Relaxed surfaces of Na2BaMo2O8 (C2/c)

Miller indices refer to the conventional cell with roughly a = 13.8 Å, b = 6.0 Å, c = 10.5 Å, beta = 111.6°. A slab's termination, or an adsorbate's site, needn't be the most stable one. Unless it was free, the lattice is the bulk crystal's, which may come from another functional.

A (20-1) slab (4 Ba, 8 Mo, 8 Na and 32 O atoms), relaxed in r2SCAN with the first 22 atoms held:
52
Lattice="5.9597 0 0 2.9798 10.1968 0 0 0 28.1966" pbc="T T F"
O 5.441 2.03 11.828
O 4.487 6.201 11.792
Na 4.019 3.942 12.217
Mo 1.139 2.292 12.423
Ba 6.815 10.148 12.448
Mo 4.118 7.807 12.474
Na 6.999 6.156 12.68
O 1.508 3.898 13.104
O 2.461 8.069 13.068
O 1.496 1.125 13.697
O 5.341 8.178 13.694
O 4.464 2.836 14.5
O 3.598 5.979 14.503
O 4.452 0.063 15.092
O 6.478 6.089 15.128
Na 7.9 8.001 15.517
Ba 2.125 4.01 15.748
Mo 4.821 6.351 15.723
Mo 4.821 1.669 15.774
Na 1.941 0.018 15.98
O 6.478 1.931 16.368
O 4.452 7.957 16.404
O 7.087 4.824 7.862
O 6.298 8.223 8.023
O 3.256 8.138 8.487
O 1.194 2.047 8.552
Na 4.701 10.011 8.984
Mo 1.663 3.675 9.062
Ba 4.996 6.095 9.09
Mo 7.61 8.432 9.167
O 3.429 3.918 9.362
Na 4.89 2.121 9.581
O 7.457 10.094 9.796
O 6.569 4.117 10.427
O 7.244 7.278 10.46
O 2.391 1.937 11.226
O 4.455 8.975 11.195
O 3.568 2.023 16.97
O 4.485 5.182 17.002
O 7.655 6.879 17.737
O 8.33 10.04 17.77
O 1.482 4.063 18.401
Na 1.069 1.839 18.615
O 2.53 0.043 18.835
Mo 7.289 5.725 19.03
Mo 4.297 0.286 19.134
Ba 3.944 8.062 19.106
Na 4.239 4.146 19.212
O 4.765 1.913 19.645
O 5.683 6.019 19.71
O 2.642 5.934 20.174
O 7.812 9.333 20.335

A (100) slab (4 Ba, 8 Mo, 8 Na and 32 O atoms), relaxed in r2SCAN:
52
Lattice="5.9597 0 0 0 10.4625 0 0 0 27.6279" pbc="T T F"
Na 4.838 0.781 8.207
Na 1.122 6.012 8.207
O 5.137 3.103 8.333
O 0.823 8.335 8.333
O 1.257 0.708 8.546
O 4.702 5.939 8.546
O 2.423 4.096 8.8
O 3.536 9.327 8.8
Mo 4.155 4.349 9.101
Mo 1.804 9.58 9.101
O 4.464 1.06 10.447
O 1.496 6.292 10.447
Ba 0.904 2.605 10.549
Ba 5.056 7.836 10.549
O 4.553 4.255 10.827
O 1.407 9.486 10.827
Mo 4.109 0.866 12.158
Mo 1.851 6.097 12.158
O 2.428 1.402 12.404
O 3.532 6.633 12.404
O 1.466 4.394 12.529
O 4.494 9.625 12.529
O 5.324 1.926 12.894
O 0.635 7.157 12.894
Na 4.89 4.826 13.273
Na 1.069 10.057 13.273
Na 1.91 2.956 14.355
Na 4.049 8.187 14.355
O 3.615 0.624 14.734
O 2.344 5.856 14.734
O 4.446 3.388 15.099
O 1.514 8.619 15.099
O 0.552 1.149 15.224
O 5.408 6.38 15.224
Mo 4.83 1.685 15.47
Mo 1.129 6.916 15.47
O 1.573 3.527 16.801
O 4.387 8.758 16.801
Ba 3.884 5.177 17.079
Ba 2.076 10.408 17.079
O 4.476 1.49 17.181
O 1.484 6.721 17.181
Mo 1.175 3.433 18.527
Mo 4.784 8.664 18.527
O 5.403 3.686 18.828
O 0.556 8.917 18.828
O 1.722 1.843 19.082
O 4.237 7.074 19.082
O 2.157 4.678 19.295
O 3.803 9.91 19.295
Na 4.102 1.77 19.421
Na 1.858 7.001 19.421

A (40-1) slab (6 Ba, 12 Mo, 12 Na and 48 O atoms), relaxed in r2SCAN with the first 34 atoms held:
78
Lattice="5.9597 0 0 2.9798 19.4678 0 0 0 28.1209" pbc="T T F"
O 3.499 19.027 11.908
O 4.487 8.408 12.189
O 4.476 13.872 12.244
Mo 4.118 10.15 12.285
Mo 4.821 0.007 12.378
O 7.443 15.753 12.42
O 4.452 1.749 12.475
O 2.461 10.598 12.756
Na 6.999 8.667 13.039
O 2.362 4.181 13.085
Ba 5.105 17.281 13.196
O 5.341 10.913 13.307
Na 4.019 6.427 13.354
O 5.441 4.496 13.637
O 7.432 13.345 13.917
Mo 7.801 15.087 14.014
O 7.443 18.809 13.972
O 1.496 1.223 14.148
Mo 1.139 4.944 14.107
O 1.508 6.686 14.204
O 3.499 15.536 14.484
O 3.598 9.118 14.814
Na 4.92 13.604 14.767
Ba 3.835 2.751 14.925
O 6.578 15.851 15.035
Na 1.941 11.365 15.082
O 6.478 9.434 15.365
O 4.487 18.283 15.646
Mo 1.139 0.557 15.742
O 1.496 4.279 15.701
Mo 4.821 9.882 15.835
O 4.464 6.16 15.877
O 4.452 11.624 15.932
O 5.441 1.005 16.213
O 6.42 8.993 7.952
O 3.389 9.197 8.416
Na 4.91 11.197 8.497
O 1.152 5.765 8.942
Mo 1.752 9.582 8.985
O 7.454 11.328 9.113
O 5.144 13.52 9.526
Ba 5.038 7.435 9.678
O 2.453 14.423 10.177
Na 7.082 16.399 10.263
O 1.216 3.388 10.526
Mo 1.682 5.1 10.462
O 1.412 8.824 10.558
Mo 4.167 14.507 10.61
O 4.776 16.176 10.619
O 3.447 5.424 10.673
O 4.475 10.806 10.694
O 6.65 18.702 11.3
Ba 6.863 12.411 11.426
Na 4.926 3.833 11.483
O 6.578 5.953 11.605
Na 1.869 1.644 11.835
Na 7.07 18.388 16.286
O 2.361 14.079 16.516
Na 4.014 16.199 16.638
Ba 2.077 7.621 16.695
O 2.29 1.33 16.821
O 4.464 9.226 17.427
O 5.492 14.608 17.448
O 4.163 3.855 17.502
Mo 4.773 5.524 17.511
O 7.527 11.208 17.563
O 7.723 16.644 17.595
Mo 7.257 14.931 17.659
Na 1.857 3.632 17.858
O 6.487 5.609 17.944
Ba 3.901 12.597 18.442
O 3.796 6.511 18.595
O 1.485 8.703 19.008
Mo 7.188 10.45 19.135
O 7.788 14.266 19.179
Na 4.029 8.835 19.624
O 5.551 10.835 19.705
O 2.52 11.039 20.169
